Relaxed surfaces of TcW5As12 (P1)

Miller indices refer to the conventional cell with roughly a = 7.0 Å, b = 10.0 Å, c = 9.1 Å, alpha = 90.0°, beta = 95.9°, gamma = 76.0°. A slab's termination, or an adsorbate's site, needn't be the most stable one. Unless it was free, the lattice is the bulk crystal's, which may come from another functional.

A (001) slab (24 As, 2 Tc and 10 W atoms), relaxed in RPBE with the first 18 atoms held:
36
Lattice="7.0237 0 0 -2.4497 9.8435 0 0 0 22.0856" pbc="T T F"
W 5.76 1.434 9.238
W 4.924 4.698 9.243
W 4.116 7.992 9.247
As 3.498 2.6 9.873
As 2.679 5.889 9.86
As 1.874 9.187 9.86
As 0.219 3.533 10.144
As -0.576 6.826 10.146
As 1.044 0.266 10.154
As 5.225 4.798 11.945
As 6.059 1.506 12.041
As 4.437 8.048 11.953
As 2.752 2.448 12.244
As 1.979 5.718 12.224
As 1.187 8.982 12.235
W 1.382 0.296 12.868
W 0.508 3.654 12.866
W -0.239 6.908 12.864
As 0.077 0.021 7.307
As -0.75 3.297 7.303
As -1.574 6.581 7.312
As 3.638 0.904 7.497
As 2.821 4.182 7.503
As 2.003 7.466 7.509
W 1.436 2.096 8.398
W 0.606 5.374 8.389
W -0.206 8.667 8.401
Tc 4.81 3.006 13.65
W 4.05 6.231 13.71
Tc 3.236 9.44 13.657
As 3.519 0.871 14.514
As 2.647 4.147 14.571
As 1.844 7.419 14.584
As -0.056 1.723 14.731
As -0.816 5.029 14.777
As -1.622 8.308 14.785

A (001) slab (24 As, 2 Tc and 10 W atoms), relaxed in RPBE with the first 18 atoms held:
36
Lattice="7.0237 0 0 -2.4497 9.8435 0 0 0 22.0856" pbc="T T F"
As 0.077 0.021 6.057
As -0.75 3.297 6.053
As -1.574 6.581 6.062
As 3.638 0.904 6.247
As 2.821 4.182 6.253
As 2.003 7.466 6.259
W 1.436 2.096 7.148
W 0.606 5.374 7.139
W -0.206 8.667 7.151
W 5.76 1.434 7.988
W 4.924 4.698 7.993
W 4.116 7.992 7.997
As 3.498 2.6 8.623
As 2.679 5.889 8.61
As 1.874 9.187 8.61
As 1.044 0.266 8.904
As 0.219 3.533 8.894
As -0.576 6.826 8.896
As 5.201 4.782 10.649
As 6.036 1.497 10.661
As 4.388 8.051 10.651
As 1.9 5.693 11.037
As 1.077 8.985 11.041
As 2.705 2.413 11.06
W 1.272 0.309 11.614
W 0.451 3.6 11.611
W -0.338 6.888 11.593
Tc 4.788 2.943 12.365
W 4 6.219 12.435
Tc 3.156 9.48 12.366
As 3.455 0.86 13.296
As 2.628 4.121 13.331
As 1.788 7.424 13.323
As -0.147 1.704 13.481
As -0.89 4.988 13.5
As -1.728 8.306 13.509

A (001) slab (24 As, 2 Tc and 10 W atoms), relaxed in RPBE with the first 18 atoms held:
36
Lattice="7.0237 0 0 -2.4497 9.8435 0 0 0 22.0856" pbc="T T F"
As -0.056 1.723 6.105
As -0.816 5.029 6.058
As -1.622 8.308 6.051
As 3.519 0.871 6.322
As 2.647 4.147 6.264
As 1.844 7.419 6.252
W 4.05 6.231 7.126
Tc 4.81 3.006 7.186
Tc 3.236 9.44 7.179
W 1.382 0.296 7.967
W 0.508 3.654 7.969
W -0.239 6.908 7.972
As 2.752 2.448 8.591
As 1.979 5.718 8.612
As 1.187 8.982 8.6
As 6.059 1.506 8.794
As 5.225 4.798 8.891
As 4.437 8.048 8.882
As 1.086 0.271 10.61
As 0.262 3.551 10.617
As -0.532 6.833 10.621
As 3.575 2.631 11.022
As 2.748 5.906 11.036
As 1.953 9.191 11.032
W 5.819 1.448 11.575
W 5 4.73 11.595
W 4.193 7.997 11.591
W 1.468 2.106 12.399
W 0.645 5.383 12.417
W -0.165 8.674 12.402
As 3.673 0.914 13.33
As 2.855 4.19 13.335
As 2.039 7.473 13.331
As 0.141 0.04 13.507
As -0.682 3.308 13.513
As -1.497 6.601 13.52

A (001) slab with H added as an adsorbate (24 As, 1 H, 2 Tc and 10 W atoms), relaxed in RPBE with the first 18 atoms held:
37
Lattice="7.0237 0 0 -2.4497 9.8435 0 0 0 22.0856" pbc="T T F"
As -0.056 1.723 6.105
As -0.816 5.029 6.058
As -1.622 8.308 6.051
As 3.519 0.871 6.322
As 2.647 4.147 6.264
As 1.844 7.419 6.252
W 4.05 6.231 7.126
Tc 4.81 3.006 7.186
Tc 3.236 9.44 7.179
W 1.382 0.296 7.967
W 0.508 3.654 7.969
W -0.239 6.908 7.972
As 2.752 2.448 8.591
As 1.979 5.718 8.612
As 1.187 8.982 8.6
As 6.059 1.506 8.794
As 5.225 4.798 8.891
As 4.437 8.048 8.882
As 1.101 0.277 10.612
As 0.254 3.536 10.633
As -0.544 6.838 10.639
As 3.576 2.641 11.037
As 1.953 9.194 11.031
As 2.764 5.903 11.075
W 5.822 1.454 11.557
W 5.032 4.723 11.58
W 4.203 8.009 11.556
W 1.471 2.102 12.418
W -0.161 8.679 12.423
W 0.696 5.396 12.499
As 2.913 4.134 13.347
As 2.065 7.546 13.333
As 3.674 0.915 13.353
As 0.155 0.046 13.512
As -0.694 3.276 13.517
As -1.533 6.62 13.515
H 0.745 5.419 14.228

A (001) slab with H added as an adsorbate (24 As, 1 H, 2 Tc and 10 W atoms), relaxed in RPBE with the first 18 atoms held:
37
Lattice="7.0237 0 0 -2.4497 9.8435 0 0 0 22.0856" pbc="T T F"
As -0.056 1.723 6.105
As -0.816 5.029 6.058
As -1.622 8.308 6.051
As 3.519 0.871 6.322
As 2.647 4.147 6.264
As 1.844 7.419 6.252
W 4.05 6.231 7.126
Tc 4.81 3.006 7.186
Tc 3.236 9.44 7.179
W 1.382 0.296 7.967
W 0.508 3.654 7.969
W -0.239 6.908 7.972
As 2.752 2.448 8.591
As 1.979 5.718 8.612
As 1.187 8.982 8.6
As 6.059 1.506 8.794
As 5.225 4.798 8.891
As 4.437 8.048 8.882
As 1.061 0.323 10.573
As 0.245 3.513 10.583
As -0.497 6.821 10.675
As 3.577 2.618 10.986
As 2.774 5.925 11.12
As 1.922 9.176 11.093
W 5.814 1.443 11.546
W 5.033 4.652 11.581
W 4.231 8.102 11.567
W 1.476 2.106 12.369
W 0.626 5.3 12.474
W -0.229 8.741 12.465
H 3.089 7.88 12.819
As 3.662 0.907 13.304
As 2.857 4.181 13.3
As 0.118 0.105 13.521
As -0.671 3.259 13.518
As 5.215 6.525 13.578
As 0.589 7.12 14.245

A (001) slab with OH added as an adsorbate (24 As, 1 H, 1 O, 2 Tc and 10 W atoms), relaxed in RPBE with the first 18 atoms held:
38
Lattice="7.0237 0 0 -2.4497 9.8435 0 0 0 22.0856" pbc="T T F"
As -0.056 1.723 6.105
As -0.816 5.029 6.058
As -1.622 8.308 6.051
As 3.519 0.871 6.322
As 2.647 4.147 6.264
As 1.844 7.419 6.252
W 4.05 6.231 7.126
Tc 4.81 3.006 7.186
Tc 3.236 9.44 7.179
W 1.382 0.296 7.967
W 0.508 3.654 7.969
W -0.239 6.908 7.972
As 2.752 2.448 8.591
As 1.979 5.718 8.612
As 1.187 8.982 8.6
As 6.059 1.506 8.794
As 5.225 4.798 8.891
As 4.437 8.048 8.882
As 1.094 0.283 10.606
As 0.263 3.542 10.651
As -0.544 6.834 10.659
As 3.586 2.647 11.025
As 1.926 9.197 11.012
As 2.723 5.892 11.096
W 5.818 1.435 11.544
W 4.177 8.024 11.53
W 5.062 4.736 11.576
W 1.484 2.096 12.415
W -0.181 8.683 12.425
W 0.689 5.389 12.659
As 3.668 0.909 13.344
As 3 4.13 13.342
As 2.118 7.592 13.311
As 0.143 0.049 13.507
As -0.761 3.175 13.49
As 5.359 6.678 13.494
O 0.614 5.369 14.655
H 1.378 5.706 15.156

A (001) slab with OH added as an adsorbate (24 As, 1 H, 1 O, 2 Tc and 10 W atoms), relaxed in RPBE with the first 18 atoms held:
38
Lattice="7.0237 0 0 -2.4497 9.8435 0 0 0 22.0856" pbc="T T F"
As 0.077 0.021 6.057
As -0.75 3.297 6.053
As -1.574 6.581 6.062
As 3.638 0.904 6.247
As 2.821 4.182 6.253
As 2.003 7.466 6.259
W 1.436 2.096 7.148
W 0.606 5.374 7.139
W -0.206 8.667 7.151
W 5.76 1.434 7.988
W 4.924 4.698 7.993
W 4.116 7.992 7.997
As 3.498 2.6 8.623
As 2.679 5.889 8.61
As 1.874 9.187 8.61
As 1.044 0.266 8.904
As 0.219 3.533 8.894
As -0.576 6.826 8.896
As 6.033 1.491 10.646
As 5.196 4.766 10.706
As 4.365 8.068 10.701
As 2.748 2.412 11.043
As 1.069 8.983 11.04
As 1.94 5.714 11.089
W 1.285 0.345 11.59
W 0.488 3.559 11.558
W -0.394 6.893 11.571
Tc 4.828 2.887 12.387
Tc 3.144 9.536 12.382
W 3.982 6.226 12.662
As 3.454 0.86 13.323
As 2.564 4.003 13.326
As 1.631 7.473 13.324
As -0.105 1.706 13.493
As -0.668 4.933 13.466
As -1.636 8.459 13.499
O 4.028 6.247 14.664
H 3.283 5.851 15.149
